Relaxed structures from a DFT study of interstitial H near the interface of amorphous Al2O3 on amorphous InGaZn4O7

They can include metastable forms and reference structures, such as a clean host or a free molecule. Learned potentials proposed many of the starting structures, and made any amorphous part.

A periodic cell (Al52Ga11HIn11O155Zn44, net moment 1 μB), relaxed in r2SCAN:
274
Lattice="11 0 0 0 11 0 0 0 25.5228" pbc="T T T"
O 2.148 0.308 0
Zn 3.522 4.381 0.041
Al 3.586 1.344 0.058
O 5.457 3.862 0.142
Zn 0.525 1.325 0.205
O 8.534 7.758 0.186
Al 10.655 4.573 0.33
Zn 2.262 6.939 0.344
Zn 5.07 8.612 0.402
Ga 6.605 0.51 0.508
Zn 10.5 7.89 0.454
In 7.542 5.814 0.648
O 6.978 9.74 0.623
O 3.18 8.82 0.772
Zn 8.594 2.334 1.409
O 2.968 5.587 1.454
O 5.985 7.177 1.454
O 3.931 1.865 1.715
O 10.381 1.55 1.82
O 7.697 4.001 1.99
O 6.799 1.401 2.131
O 10.798 4.458 2.12
O 0.808 7.613 2.106
In 5.629 3.215 2.247
In 7.729 8.429 2.151
Zn 4.45 6.469 2.431
Zn 1.294 5.703 2.559
O 8.723 6.602 2.575
Zn 2.321 8.893 2.583
Zn 10.723 10.908 2.803
O 9.489 9.414 3.01
Ga 3.032 0.958 3.086
Zn 0.321 2.778 3.148
O 1.663 10.662 3.064
O 4.849 4.824 3.378
In 8.927 4.785 3.61
Zn 10.42 7.687 3.552
O 3.724 7.88 3.603
Zn 6.307 0.378 3.679
O 4.41 10.908 3.748
O 2.112 2.427 3.789
O 6.923 9.448 3.751
O 1.847 5.476 4.437
Zn 5.115 8.969 4.422
Ga 8.678 10.123 4.643
O 5.025 2.494 4.698
O 10.24 3.378 4.728
In 3.339 3.871 4.743
O 10.311 0.223 4.811
Zn 5.904 5.585 4.872
O 0.827 8.397 4.878
O 7.442 4.469 5.025
Zn 2.471 7.326 5.019
O 9.781 6.332 5.112
Zn 1.076 10.359 5.225
O 7.532 0.518 5.252
Zn 4.418 0.711 5.615
O 6.502 7.226 5.65
In 0.329 4.861 5.813
Zn 9.711 1.693 5.94
Ga 8.27 7.132 6.011
O 8.988 8.878 5.976
O 2.583 0.29 6.082
In 6.693 2.847 6.072
O 4.355 5.194 6.153
O 5.008 9.693 6.215
H 3.943 6.091 6.279
O 1.923 3.623 6.65
In 10.836 8.063 6.746
O 3.316 7.597 6.76
Zn 6.676 10.68 6.881
Zn 1.707 1.668 6.995
O 5.565 1.322 7.157
O 8.38 2.284 7.218
Zn 5.511 8.087 7.266
Zn 3.096 9.616 7.261
O 1.005 9.588 7.433
O 0.62 6.215 7.462
O 10.917 1.539 7.619
O 8.839 6.982 7.813
O 6.357 3.959 7.96
Zn 4.789 4.952 8.127
Zn 2.419 6.806 8.252
O 6.788 9.478 8.383
Ga 2.022 3.84 8.527
Zn 4.312 1.164 8.618
Zn 9.811 2.864 8.577
O 5.651 6.669 8.576
Zn 0.21 10.879 8.631
Zn 7.055 2.324 8.779
Zn 7.37 5.633 8.772
O 2.672 2.146 8.917
O 3.939 10.276 8.926
Zn 10.282 5.75 8.967
O 3.176 5.112 9.162
O 8.817 4.485 9.319
In 8.415 8.551 9.306
O 0.443 4.024 9.422
O 9.643 10.192 9.656
O 2.408 7.721 9.879
O 5.775 1.385 9.97
Zn 5.745 10.19 10.039
O 8.629 2.065 10.084
O 10.464 7.172 10.277
O 1.249 10.996 10.289
Zn 5.584 7.254 10.424
O 7.571 7.051 10.468
In 2.906 9.611 10.678
Ga 8.642 0.382 10.789
In 2.218 1.72 11.011
Ga 8.456 3.703 11.094
Ga 1.11 7.279 11.074
Zn 3.49 5.12 11.247
O 7.324 10.217 11.209
O 6.63 3.922 11.308
O 4.819 8.831 11.253
Ga 5.468 2.468 11.408
Zn 0.454 4.402 11.386
Zn 10.865 10.036 11.43
O 3.772 3.201 11.581
O 3.562 0.316 11.805
O 9.648 4.939 11.836
Zn 9.016 6.94 11.775
O 4.962 6.135 11.97
O 1.728 5.78 12.061
O 1.239 8.829 12.055
O 9.788 0.425 12.21
O 0.756 2.663 12.168
O 9.434 8.647 12.663
Zn 6.504 5.303 12.762
O 8.468 2.659 12.878
Zn 4.754 7.842 12.988
Zn 7.774 9.585 13.002
O 5.692 1.598 13.127
Ga 10.199 2.001 13.139
Al 4.165 0.529 13.417
O 8.028 6.219 13.618
Zn 0.044 8.587 13.693
Zn 9.693 5.273 13.796
O 3.028 7.529 13.883
Zn 4.311 3.284 14.007
Al 2.017 6.074 14.031
Ga 7.133 2.429 14.115
O 6.368 8.317 14.098
Zn 1.591 2.672 14.158
O 2.721 4.426 14.232
O 0.232 6.666 14.229
O 3.225 1.664 14.273
O 6.187 4.07 14.317
O 4.25 9.976 14.329
O 0.221 1.236 14.414
O 10.531 3.711 14.395
O 7.231 10.629 14.586
O 1.258 9.623 14.844
Al 2.878 8.919 14.943
Al 7.59 7.304 14.97
Al 5.811 9.75 15.243
Al 0.375 10.991 15.558
O 7.808 1.883 15.76
O 9.059 7.808 15.85
Al 8.138 0.175 15.968
Al 5.894 4.769 16.043
O 4.348 5.691 16.003
O 1.829 6.012 15.995
O 9.72 10.41 15.953
O 4.588 3.243 16.136
Al 10.758 3.762 16.115
Al 2.972 4.424 16.14
Al 0.186 6.709 16.057
O 6.828 6.365 16.229
O 1.495 3.247 16.257
O 5.333 0.156 16.541
O 10.104 5.407 16.584
O 3.199 8.415 16.592
O 6.377 8.896 16.697
O 7.391 4.144 16.97
Al 9.734 8.959 16.974
O 0.899 0.527 17.069
Al 4.83 1.779 17.085
O 0.336 8.191 17.07
O 9.848 2.85 17.246
Al 3.499 6.487 17.397
Al 1.61 1.992 17.533
Al 7.952 2.522 17.524
Al 8.532 5.373 17.524
O 7.735 0.017 17.718
Al 6.412 7.454 17.793
Al 1.928 8.652 17.824
O 3.282 1.527 17.929
O 3.066 4.718 17.927
Al 6.077 10.244 17.971
O 6.153 2.325 18.194
O 5.013 6.554 18.431
O 7.772 6.6 18.567
O 2.413 7.193 18.623
O 9.467 9.425 18.672
O 2.209 10.032 18.84
O 1.084 2.932 18.928
O 8.767 1.901 19.102
Al 10.183 3.07 19.1
O 9.159 4.575 19.084
O 5.973 8.818 19.075
Al 8.927 0.138 19.241
Al 3.319 0.341 19.248
O 5.077 0.125 19.324
Al 2.496 4.18 19.481
Al 5.726 3.087 19.709
O 6.438 4.682 20.044
O 3.926 3.093 20.098
O 1.117 5.292 20.06
Al 8.169 5.618 20.144
Al 5.176 5.923 20.074
Al 9.987 8.498 20.07
O 0.714 8.405 20.151
O 10.658 0.249 20.264
Al 2.006 6.957 20.328
Al 1.168 10.139 20.421
O 9.325 6.986 20.473
O 3.553 5.571 20.632
Al 5.027 8.636 20.566
O 7.74 10.8 20.559
O 2.433 0.417 20.789
Al 6.087 0.334 20.86
O 10.508 3.029 20.941
O 3.295 8.332 20.975
O 5.894 2.06 21.141
O 5.839 7.149 21.189
Al 0.548 4.364 21.416
Al 10.719 1.428 21.669
O 9.499 9.183 21.652
O 5.287 9.972 21.667
Al 4.246 2.62 21.838
O 2.16 3.759 22.041
O 8.337 5.543 22.02
O 1.812 6.634 22.137
Al 9.001 7.29 22.195
Al 8.383 10.479 22.234
O 0.935 10.057 22.364
O 9.212 1.125 22.53
Al 3.263 5.329 22.504
Al 2.332 0.313 22.581
Al 2.951 8.066 22.746
O 3.946 1.14 22.767
O 4.69 4.077 22.802
O 1.046 1.606 22.929
O 6.815 0.316 23.007
O 10.764 4.814 22.955
O 7.61 7.934 23.019
Al 5.952 7.214 23.087
O 4.189 6.827 23.161
Al 8.932 4.572 23.326
O 10.409 7.486 23.282
O 7.526 3.372 23.396
Al 10.592 9.303 23.38
Al 5.047 10.561 23.392
O 3.239 9.841 23.491
Al 7.876 1.655 23.558
Al 0.794 6.353 23.657
Al 1.617 3.251 23.765
O 8.939 9.946 23.905
Al 6.008 4.208 23.993
O 2.259 5.085 24.088
O 5.739 8.866 24.119
O 6.502 5.871 24.212
O 1.915 7.858 24.222
Al 7.674 8.892 24.572
O 2.983 2.72 24.758
Al 2.094 9.561 25.01
O 5.014 0.411 25.089
O 0.362 3.15 25.092
O 9.056 4.743 25.101
O 0.273 9.528 25.091
O 7.981 1.477 25.288
O 0.334 6.139 25.433

A periodic cell (Al52Ga11HIn11O155Zn44, charge -1), relaxed in r2SCAN:
274
Lattice="11 0 0 0 11 0 0 0 25.5228" pbc="T T T"
Al 3.611 1.326 0.087
Zn 3.548 4.392 0.083
O 5.516 3.915 0.183
O 8.54 7.736 0.176
Zn 0.58 1.328 0.284
Al 10.661 4.58 0.353
Zn 2.212 6.979 0.4
Zn 5.07 8.638 0.375
Ga 6.612 0.494 0.54
Zn 10.492 7.888 0.46
O 6.991 9.725 0.587
In 7.531 5.796 0.682
O 3.192 8.835 0.762
Zn 8.586 2.31 1.424
O 5.988 7.2 1.417
O 2.978 5.612 1.457
O 3.994 1.779 1.742
O 10.377 1.576 1.839
O 6.88 1.36 2.14
O 7.729 3.985 2.079
O 10.785 4.524 2.143
O 0.854 7.59 2.081
In 7.714 8.446 2.135
In 5.656 3.175 2.281
Zn 4.445 6.546 2.397
Zn 1.345 5.677 2.604
O 8.658 6.602 2.581
Zn 2.327 8.943 2.602
O 1.636 10.742 2.683
Zn 10.703 10.89 2.8
O 9.509 9.358 2.961
Zn 0.298 2.821 3.132
Ga 2.948 0.993 3.203
O 4.912 4.925 3.333
O 2.192 2.764 3.436
Zn 10.467 7.683 3.513
O 3.755 7.944 3.605
In 8.929 4.824 3.65
O 6.929 9.542 3.696
O 4.429 10.96 3.802
Zn 6.279 0.636 3.862
O 5.448 2.533 4.392
Zn 5.157 9.074 4.423
O 1.937 5.526 4.48
In 3.431 3.907 4.629
Ga 8.616 10.011 4.618
O 10.209 3.385 4.723
O 10.231 0.166 4.779
O 0.937 8.426 4.79
Zn 5.76 5.792 4.864
O 9.962 6.328 5.048
O 2.294 0.768 5.146
Zn 2.613 7.338 5.087
Zn 0.994 10.347 5.244
O 7.572 5.023 5.301
O 7.617 0.427 5.365
O 6.388 7.416 5.622
Zn 4.169 0.571 5.714
In 0.391 4.837 5.773
O 8.961 8.666 5.849
Zn 9.443 1.582 5.905
Ga 8.166 6.876 5.942
O 4.644 4.686 6.099
In 6.438 3.237 6.178
O 4.87 9.772 6.268
In 10.826 8.006 6.574
O 1.868 3.599 6.697
Zn 1.609 1.63 6.765
O 3.28 7.684 6.854
Zn 6.567 10.81 6.902
O 5.378 1.455 7.036
O 8.219 2.464 7.136
Zn 5.43 8.137 7.258
O 0.939 9.648 7.271
H 2.74 0.516 7.439
O 0.583 6.221 7.429
O 10.821 1.536 7.529
Zn 3.018 9.577 7.47
O 8.746 6.878 7.764
Zn 4.674 5.107 7.994
O 6.254 4.032 8.204
Zn 2.372 6.764 8.244
O 6.78 9.559 8.356
Zn 9.744 2.879 8.497
Zn 4.183 1.147 8.579
Ga 1.996 3.789 8.561
O 5.595 6.739 8.577
Zn 0.225 10.918 8.594
Zn 6.997 2.338 8.774
Zn 7.308 5.628 8.84
Zn 10.239 5.746 8.923
O 4.002 10.227 9.052
O 2.773 2.296 9.224
O 3.114 5.136 9.165
In 8.391 8.526 9.163
O 8.8 4.473 9.329
O 0.388 4.033 9.389
O 9.637 10.153 9.601
O 2.342 7.786 9.826
O 5.72 1.381 9.936
O 8.608 2.037 10.031
Zn 5.751 10.202 10.066
O 10.448 7.153 10.253
O 1.256 10.976 10.26
O 7.56 7.09 10.43
Zn 5.559 7.281 10.427
Ga 8.653 0.358 10.746
In 2.913 9.593 10.764
Ga 1.098 7.265 11.043
In 2.198 1.697 11.115
Ga 8.463 3.671 11.074
Zn 3.502 5.09 11.213
O 7.306 10.261 11.233
O 6.649 3.886 11.336
Zn 0.435 4.409 11.343
O 4.822 8.82 11.333
Ga 5.475 2.44 11.401
Zn 10.857 9.994 11.368
Zn 9.002 6.945 11.738
O 3.832 3.223 11.774
O 9.632 4.929 11.834
O 3.516 0.297 11.894
O 1.727 5.775 12.035
O 4.97 6.115 11.96
O 9.833 0.43 12.14
O 1.218 8.802 12.056
O 0.745 2.697 12.194
O 9.422 8.644 12.651
Zn 6.511 5.28 12.756
O 8.472 2.625 12.871
Zn 4.763 7.792 13.024
Zn 7.758 9.577 12.993
O 5.708 1.553 13.129
Ga 10.2 1.983 13.129
Al 4.173 0.535 13.48
O 8.029 6.215 13.61
Zn 0.029 8.579 13.686
Zn 9.69 5.256 13.784
Zn 4.282 3.322 13.9
O 3.022 7.522 13.893
Al 2.003 6.073 14.031
Ga 7.126 2.415 14.107
O 6.369 8.303 14.115
Zn 1.586 2.667 14.194
O 2.694 4.433 14.248
O 0.225 6.657 14.232
O 3.238 1.679 14.329
O 6.182 4.057 14.313
O 0.229 1.21 14.392
O 10.514 3.698 14.414
O 4.249 9.97 14.37
O 7.24 10.609 14.597
O 1.254 9.604 14.844
Al 7.599 7.291 14.971
Al 2.877 8.909 14.959
Al 5.818 9.738 15.257
Al 0.38 10.979 15.553
O 7.811 1.878 15.757
O 9.068 7.806 15.851
Al 8.14 0.173 15.973
Al 5.886 4.752 16.039
O 4.35 5.697 16.001
O 1.827 6.021 16.009
O 9.725 10.409 15.957
O 4.593 3.254 16.146
Al 10.754 3.766 16.129
Al 2.985 4.416 16.139
Al 0.183 6.71 16.063
O 6.84 6.353 16.234
O 1.491 3.246 16.267
O 5.346 0.158 16.551
O 10.101 5.409 16.596
O 3.193 8.411 16.61
O 6.385 8.893 16.709
O 7.392 4.133 16.969
Al 9.737 8.958 16.979
O 0.914 0.521 17.057
Al 4.832 1.784 17.082
O 0.337 8.191 17.082
O 9.851 2.841 17.254
Al 3.489 6.486 17.395
Al 1.617 1.985 17.537
Al 7.955 2.515 17.528
Al 8.52 5.371 17.524
O 7.746 0.018 17.723
Al 6.41 7.451 17.799
Al 1.927 8.653 17.849
O 3.288 1.522 17.937
O 3.066 4.714 17.929
Al 6.083 10.249 17.986
O 6.158 2.32 18.197
O 5.009 6.551 18.431
O 7.769 6.596 18.574
O 2.409 7.185 18.633
O 9.478 9.427 18.675
O 1.089 2.924 18.931
O 2.219 10.038 18.857
O 8.771 1.901 19.111
Al 10.187 3.07 19.111
O 9.159 4.571 19.082
O 5.975 8.815 19.078
Al 8.939 0.139 19.25
O 5.09 0.129 19.339
Al 3.33 0.348 19.273
Al 2.503 4.174 19.486
Al 5.73 3.079 19.713
O 6.443 4.676 20.043
O 3.93 3.083 20.101
O 1.126 5.277 20.077
Al 8.178 5.615 20.149
Al 5.182 5.918 20.073
Al 10.002 8.499 20.071
O 0.729 8.409 20.162
O 10.671 0.252 20.27
Al 2.021 6.945 20.342
Al 1.18 10.143 20.446
O 9.337 6.984 20.464
O 3.563 5.559 20.635
Al 5.035 8.63 20.571
O 7.751 10.794 20.558
O 2.445 0.414 20.817
Al 6.104 0.335 20.886
O 10.519 3.027 20.947
O 3.307 8.314 20.978
O 5.901 2.063 21.148
O 5.852 7.141 21.183
Al 0.568 4.348 21.442
O 9.514 9.181 21.648
Al 10.734 1.429 21.683
O 5.293 9.966 21.665
Al 4.248 2.62 21.85
O 8.363 5.536 22.019
O 2.189 3.75 22.059
O 1.828 6.62 22.145
Al 9.023 7.285 22.19
Al 8.398 10.474 22.234
O 0.932 10.076 22.385
O 9.221 1.122 22.532
Al 3.279 5.318 22.52
Al 2.336 0.322 22.626
O 3.96 1.139 22.777
O 4.709 4.071 22.815
Al 2.975 8.052 22.755
O 1.056 1.632 22.934
O 6.824 0.315 22.98
O 10.773 4.801 22.974
O 7.628 7.931 23.002
Al 5.973 7.205 23.082
O 4.211 6.811 23.159
Al 8.937 4.575 23.347
O 10.429 7.481 23.271
O 7.537 3.369 23.396
Al 10.603 9.297 23.394
Al 5.055 10.549 23.392
O 3.26 9.814 23.472
Al 7.88 1.65 23.559
Al 0.814 6.347 23.669
Al 1.652 3.25 23.807
O 8.949 9.937 23.903
Al 6.026 4.21 24.008
O 2.273 5.078 24.101
O 5.754 8.853 24.096
O 6.538 5.869 24.199
O 1.931 7.847 24.224
Al 7.686 8.875 24.565
O 3.04 2.734 24.794
Al 2.104 9.556 24.999
O 5.035 0.391 25.084
O 0.407 3.159 25.146
O 9.053 4.721 25.13
O 0.281 9.505 25.1
O 7.973 1.472 25.283
O 2.158 0.332 25.355
O 0.325 6.14 25.425

A periodic cell (Al52Ga11HIn11O155Zn44, charge -1), relaxed in r2SCAN:
274
Lattice="11 0 0 0 11 0 0 0 25.5228" pbc="T T T"
Al 3.635 1.343 0.056
Zn 3.573 4.368 0.074
Zn 0.563 1.328 0.197
O 5.523 3.886 0.156
O 8.577 7.744 0.164
Al 10.658 4.572 0.325
Zn 2.259 6.955 0.388
Zn 5.089 8.584 0.383
Ga 6.652 0.466 0.465
Zn 10.525 7.891 0.474
O 7.005 9.693 0.569
In 7.557 5.802 0.66
O 3.212 8.822 0.799
Zn 8.61 2.254 1.391
O 5.99 7.17 1.443
O 3.003 5.588 1.452
O 4.009 1.861 1.699
O 10.407 1.498 1.793
O 7.788 3.964 1.984
O 6.906 1.307 2.051
O 10.804 4.463 2.103
O 0.889 7.582 2.087
In 7.758 8.441 2.135
In 5.761 3.166 2.291
Zn 4.495 6.422 2.456
O 8.615 6.559 2.521
Zn 1.333 5.646 2.561
Zn 2.429 8.812 2.688
Zn 10.775 10.863 2.768
O 9.599 9.309 2.966
O 1.749 10.628 3.026
Ga 3.075 0.989 3.069
Zn 0.264 2.769 3.131
O 4.84 4.752 3.399
In 8.888 4.808 3.61
Zn 10.6 7.685 3.592
O 2.072 2.445 3.664
O 3.861 7.858 3.68
O 7.017 9.61 3.675
O 4.473 0.116 3.877
Zn 6.455 0.614 3.867
O 6.189 2.529 4.287
O 1.822 5.434 4.425
Zn 5.303 8.989 4.482
Ga 8.751 9.998 4.622
O 10.133 3.37 4.676
O 10.4 0.135 4.766
In 3.276 3.848 4.799
Zn 5.701 5.75 4.914
O 1.059 8.341 4.886
O 9.93 6.34 5.001
Zn 1.185 10.303 5.061
Zn 2.82 7.08 5.218
O 7.559 5.085 5.285
O 7.829 0.387 5.454
O 6.385 7.438 5.579
H 3.9 2.384 5.655
Zn 4.336 0.645 5.768
In 0.274 4.835 5.754
Ga 8.152 6.909 5.918
O 9.001 8.66 5.862
Zn 9.54 1.508 5.956
O 4.137 5.348 5.998
In 6.749 3.181 6.109
O 2.451 0.183 6.216
O 5.104 9.835 6.214
In 10.854 7.987 6.606
O 1.671 3.579 6.693
O 3.291 7.83 6.945
Zn 6.731 10.747 6.938
Zn 1.566 1.632 7.012
O 5.651 1.442 7.149
O 8.39 2.526 7.192
Zn 5.362 8.195 7.269
O 0.569 6.167 7.447
Zn 2.825 9.65 7.466
O 10.77 1.43 7.633
O 0.829 9.37 7.716
Zn 4.643 5.205 7.847
O 8.715 6.865 7.75
O 6.212 4.082 7.968
Zn 2.339 6.84 8.267
Ga 1.952 3.854 8.518
O 6.767 9.563 8.465
Zn 4.303 1.233 8.552
Zn 9.784 2.861 8.596
O 5.606 6.76 8.559
Zn 6.976 2.388 8.725
Zn 0.065 10.822 8.676
Zn 7.274 5.641 8.777
O 2.613 2.152 8.879
Zn 10.21 5.738 8.934
O 3.885 10.361 8.969
O 3.117 5.125 9.112
In 8.389 8.487 9.168
O 8.739 4.504 9.346
O 0.375 3.998 9.437
O 9.506 10.155 9.732
O 5.709 1.456 9.948
O 2.432 7.692 9.947
O 8.554 2.071 10.064
Zn 5.703 10.25 10.075
O 10.431 7.154 10.254
O 1.183 10.996 10.296
Zn 5.532 7.304 10.405
O 7.528 7.107 10.462
In 2.855 9.626 10.705
Ga 8.542 0.407 10.826
In 2.174 1.727 10.968
Ga 8.407 3.712 11.086
Ga 1.068 7.279 11.069
Zn 3.462 5.151 11.169
O 6.589 3.942 11.335
O 4.776 8.865 11.27
Ga 5.41 2.505 11.399
Zn 0.406 4.411 11.39
Zn 10.785 10.024 11.426
O 7.144 10.431 11.382
O 3.708 3.225 11.557
Zn 8.977 6.961 11.747
O 3.489 0.338 11.835
O 9.602 4.953 11.841
O 4.923 6.155 11.949
O 1.688 5.779 12.06
O 1.17 8.83 12.055
O 9.757 0.448 12.2
O 0.734 2.672 12.166
O 9.381 8.658 12.672
Zn 6.463 5.334 12.759
O 8.445 2.674 12.878
Zn 4.723 7.854 12.979
Zn 7.721 9.593 13.011
O 5.628 1.654 13.142
Ga 10.176 2.01 13.127
Al 4.121 0.551 13.432
O 7.993 6.239 13.618
Zn 10.999 8.596 13.697
Zn 9.655 5.29 13.79
O 2.997 7.542 13.877
Zn 4.295 3.289 14.012
Al 1.993 6.079 14.006
Ga 7.107 2.45 14.108
Zn 1.573 2.691 14.133
O 6.326 8.325 14.111
O 2.711 4.439 14.229
O 0.211 6.68 14.231
O 3.194 1.674 14.321
O 6.175 4.097 14.323
O 4.219 9.995 14.341
O 0.19 1.266 14.421
O 10.52 3.742 14.388
O 7.198 10.64 14.606
O 1.232 9.635 14.838
Al 2.85 8.929 14.939
Al 7.564 7.323 14.969
Al 5.779 9.763 15.254
Al 0.362 0.011 15.551
O 7.793 1.899 15.754
O 9.035 7.83 15.846
O 9.708 10.428 15.949
Al 8.123 0.19 15.965
Al 5.884 4.782 16.043
O 4.34 5.706 16
O 1.819 6.017 15.991
O 4.584 3.26 16.141
Al 10.749 3.775 16.107
Al 2.958 4.439 16.133
Al 0.183 6.714 16.054
O 6.821 6.378 16.237
O 1.484 3.261 16.255
O 5.314 0.165 16.555
O 10.095 5.422 16.586
O 3.179 8.422 16.587
O 6.357 8.907 16.703
O 7.385 4.157 16.97
Al 9.727 8.972 16.962
O 0.897 0.534 17.064
Al 4.823 1.793 17.084
O 0.326 8.196 17.068
O 9.843 2.86 17.238
Al 3.494 6.497 17.395
Al 1.608 2.001 17.524
Al 7.949 2.535 17.517
Al 8.522 5.387 17.521
O 7.73 0.026 17.715
Al 6.406 7.466 17.795
Al 1.919 8.659 17.829
O 3.278 1.54 17.933
O 3.061 4.727 17.924
Al 6.071 10.258 17.98
O 6.153 2.334 18.188
O 5.009 6.561 18.43
O 7.768 6.611 18.572
O 2.412 7.199 18.623
O 9.47 9.434 18.66
O 2.22 10.041 18.838
O 1.084 2.94 18.922
O 8.769 1.909 19.097
Al 10.184 3.079 19.096
O 9.157 4.58 19.076
O 5.969 8.826 19.076
Al 8.929 0.145 19.232
O 5.084 0.14 19.335
Al 3.325 0.354 19.252
Al 2.501 4.184 19.479
Al 5.732 3.089 19.707
O 6.443 4.685 20.039
Al 9.998 8.501 20.049
O 3.933 3.096 20.095
O 1.127 5.294 20.065
Al 8.177 5.626 20.141
Al 5.181 5.924 20.07
O 0.725 8.413 20.137
O 10.671 0.255 20.251
Al 2.017 6.959 20.334
Al 1.176 10.145 20.419
O 9.351 6.983 20.454
O 7.746 10.794 20.544
O 3.56 5.572 20.631
Al 5.026 8.635 20.564
O 2.436 0.424 20.79
Al 6.101 0.338 20.884
O 10.52 3.033 20.937
O 3.297 8.33 20.977
O 5.905 2.07 21.14
O 5.847 7.15 21.178
Al 0.563 4.363 21.422
O 9.514 9.178 21.629
Al 10.74 1.43 21.661
O 5.282 9.969 21.66
Al 4.254 2.626 21.84
O 2.178 3.756 22.041
O 8.357 5.552 22.006
O 1.825 6.637 22.142
Al 9.032 7.298 22.178
Al 8.404 10.47 22.216
O 0.941 10.064 22.357
O 9.224 1.12 22.497
Al 3.279 5.328 22.511
Al 2.342 0.313 22.585
O 3.957 1.14 22.757
O 4.708 4.079 22.803
Al 2.965 8.063 22.756
O 1.06 1.611 22.932
O 6.826 0.314 22.957
O 10.775 4.82 22.952
O 7.63 7.937 22.992
Al 5.97 7.215 23.075
O 4.206 6.822 23.151
Al 8.943 4.582 23.318
O 10.437 7.492 23.269
O 7.54 3.379 23.365
Al 10.619 9.303 23.389
Al 5.056 10.542 23.386
Al 7.885 1.661 23.511
O 3.246 9.838 23.49
Al 0.816 6.352 23.667
Al 1.65 3.259 23.778
O 8.963 9.939 23.885
Al 6.032 4.216 23.994
O 2.278 5.079 24.09
O 5.745 8.851 24.09
O 6.531 5.88 24.194
O 1.942 7.854 24.24
Al 7.71 8.867 24.555
O 3.026 2.724 24.76
Al 2.126 9.559 25.038
O 5.046 0.396 25.06
O 0.389 3.154 25.093
O 9.065 4.742 25.086
O 0.3 9.53 25.097
O 8.02 1.449 25.222
O 0.342 6.138 25.428
O 2.186 0.316 25.511
